Relaxed point defects in Ba2Mg6Ge3 (P-62m)

Each is one defect in a periodic cell, named by the atoms that it adds and removes. Nearby atoms may have rearranged, and its site needn't be the most stable one. Unless it was free, the lattice is the bulk crystal's, which may come from another functional.

One Ba vacancy (Ba11Ge18Mg36), relaxed in r2SCAN:
65
Lattice="0 0 9.2595 12.7528 7.3628 0 -12.7528 7.3628 0" pbc="T T T"
Mg -0.796 1.804 0
Ba -8.502 4.909 0
Ba 8.502 4.909 0
Mg 3.087 5.771 0
Mg -5.076 5.856 0
Mg -2.291 7.151 0
Mg 5.897 7.316 0
Mg -11.036 7.402 0
Mg -5.034 8.812 0
Mg 3.358 8.83 0
Ba -8.469 9.811 0
Ba -0.011 9.848 0
Ba 8.48 9.792 0
Mg -0.863 13.323 0
Mg 1.253 2.259 2.286
Ge -5.795 4.654 2.31
Mg -2.921 5.148 2.286
Mg 5.499 5.173 2.321
Mg 1.668 7.318 2.286
Ge 7.342 7.342 2.301
Ge -9.635 7.38 2.31
Mg -6.752 7.353 2.302
Mg 10.232 7.377 2.321
Mg -2.978 9.538 2.321
Mg 5.493 9.534 2.302
Ge -5.779 10.05 2.301
Ge 2.677 10.054 2.31
Ge -1.564 12.059 2.301
Mg 1.259 12.565 2.302
Ge -1.599 2.66 2.372
Ge 2.747 4.649 2.372
Ge -1.148 7.417 2.372
Mg -0.849 1.476 4.63
Ba -4.249 2.462 4.63
Ba 4.243 2.452 4.63
Ba -8.502 4.909 4.63
Ba 0 4.909 4.63
Ba 8.502 4.909 4.63
Mg -5.106 5.855 4.63
Mg 3.397 5.889 4.63
Mg -11.02 7.376 4.63
Mg -2.548 7.36 4.63
Mg 5.974 7.379 4.63
Mg -5.126 8.847 4.63
Mg 3.373 8.857 4.63
Ba 0.005 9.811 4.63
Mg -0.848 13.225 4.63
Ge -1.599 2.66 6.888
Ge 2.747 4.649 6.888
Ge -5.795 4.654 6.949
Mg 5.499 5.173 6.939
Ge -9.635 7.38 6.949
Ge -1.148 7.417 6.888
Mg 10.232 7.377 6.939
Mg -2.978 9.538 6.939
Ge 2.677 10.054 6.949
Mg 1.253 2.259 6.974
Mg -2.921 5.148 6.974
Mg 1.668 7.318 6.974
Ge 7.342 7.342 6.958
Mg -6.752 7.353 6.957
Mg 5.493 9.534 6.957
Ge -5.779 10.05 6.958
Ge -1.564 12.059 6.958
Mg 1.259 12.565 6.957

One Mg vacancy (Ba12Ge18Mg35), relaxed in r2SCAN:
65
Lattice="0 0 9.2595 12.7528 7.3628 0 -12.7528 7.3628 0" pbc="T T T"
Mg -0.832 1.478 0
Ba 0 4.929 0
Ba 8.505 4.913 0
Ba -8.639 5.037 0
Mg -5.157 5.868 0
Mg 3.401 5.854 0
Mg -2.557 7.363 0
Mg 5.977 7.363 0
Mg -5.157 8.858 0
Mg 3.401 8.871 0
Ba -8.639 9.688 0
Ba 0 9.797 0
Ba 8.505 9.813 0
Mg -0.832 13.248 0
Ge -1.511 2.7 2.298
Ge -5.81 4.659 2.316
Ge 2.685 4.658 2.311
Mg -3 5.194 2.299
Mg 5.506 5.165 2.297
Ge -9.682 7.363 2.307
Mg -6.807 7.363 2.324
Ge -1.138 7.363 2.307
Mg 1.744 7.363 2.315
Ge 7.378 7.363 2.313
Mg 10.267 7.363 2.314
Mg -3 9.531 2.299
Mg 5.506 9.561 2.297
Ge -5.81 10.066 2.316
Ge 2.685 10.068 2.311
Ge -1.511 12.026 2.298
Mg 1.285 2.148 2.424
Mg 1.285 12.577 2.424
Mg -0.844 1.487 4.63
Ba -8.496 4.921 4.63
Ba -0.001 4.922 4.63
Ba 8.52 4.921 4.63
Mg -5.111 5.864 4.63
Mg 3.389 5.86 4.63
Mg -10.976 7.363 4.63
Mg -2.53 7.363 4.63
Mg 5.983 7.363 4.63
Mg -5.111 8.862 4.63
Mg 3.389 8.866 4.63
Ba -8.496 9.804 4.63
Ba -0.001 9.803 4.63
Ba 8.52 9.804 4.63
Mg -0.844 13.239 4.63
Mg 1.285 2.148 6.835
Mg 1.285 12.577 6.835
Ge -5.81 4.659 6.943
Ge 2.685 4.658 6.949
Mg -6.807 7.363 6.935
Mg 1.744 7.363 6.944
Ge 7.378 7.363 6.947
Mg 10.267 7.363 6.946
Ge -5.81 10.066 6.943
Ge 2.685 10.068 6.949
Ge -1.511 2.7 6.961
Mg -3 5.194 6.961
Mg 5.506 5.165 6.963
Ge -9.682 7.363 6.953
Ge -1.138 7.363 6.953
Mg -3 9.531 6.961
Mg 5.506 9.561 6.963
Ge -1.511 12.026 6.961

One Ge vacancy (Ba12Ge17Mg36), relaxed in r2SCAN:
65
Lattice="0 0 9.2595 12.7528 7.3628 0 -12.7528 7.3628 0" pbc="T T T"
Mg -0.857 1.502 0.023
Mg 3.372 5.88 0.001
Mg -2.535 7.363 0.007
Mg 3.372 8.845 0.001
Mg -0.857 13.224 0.023
Mg -11.038 7.363 0.073
Mg 1.159 2.241 2.315
Ge -1.616 2.736 2.315
Ge -5.842 4.644 2.315
Ge 2.696 4.644 2.315
Mg -3.014 5.194 2.315
Mg 5.499 5.205 2.315
Mg -6.319 7.363 2.315
Ge -1.132 7.363 2.315
Mg 1.719 7.363 2.315
Ge 7.369 7.363 2.315
Mg 10.235 7.363 2.315
Mg -3.014 9.532 2.315
Mg 5.499 9.521 2.315
Ge -5.842 10.082 2.315
Ge 2.696 10.081 2.315
Ge -1.616 11.99 2.315
Mg 1.159 12.485 2.315
Mg -0.857 1.502 4.607
Ba 4.268 2.515 4.648
Ba -0.007 4.916 4.636
Ba 8.507 4.92 4.633
Mg 3.372 5.88 4.629
Mg -11.038 7.363 4.557
Mg -2.535 7.363 4.623
Mg 5.975 7.363 4.631
Mg 3.372 8.845 4.629
Ba -0.007 9.81 4.636
Ba 8.507 9.806 4.633
Ba 4.268 12.211 4.648
Mg -0.857 13.224 4.607
Mg -5.099 5.851 4.663
Mg -5.099 8.875 4.663
Mg 1.276 2.169 6.945
Ge -1.542 2.689 6.945
Ge -5.829 4.65 6.945
Ge 2.692 4.661 6.945
Mg -2.982 5.173 6.945
Mg 5.503 5.212 6.945
Ge -9.643 7.363 6.945
Mg -6.795 7.363 6.945
Ge -1.138 7.363 6.945
Mg 1.728 7.363 6.945
Ge 7.383 7.363 6.945
Mg 10.271 7.363 6.945
Mg 5.503 9.513 6.945
Mg -2.982 9.553 6.945
Ge -5.829 10.076 6.945
Ge 2.692 10.065 6.945
Ge -1.542 12.036 6.945
Mg 1.276 12.556 6.945
Ba 4.268 2.515 9.241
Mg -5.099 5.851 9.226
Mg -5.099 8.875 9.226
Ba 4.268 12.211 9.241
Ba -0.007 4.916 9.253
Ba 8.507 4.92 9.256
Mg 5.975 7.363 9.258
Ba -0.007 9.81 9.253
Ba 8.507 9.806 9.256
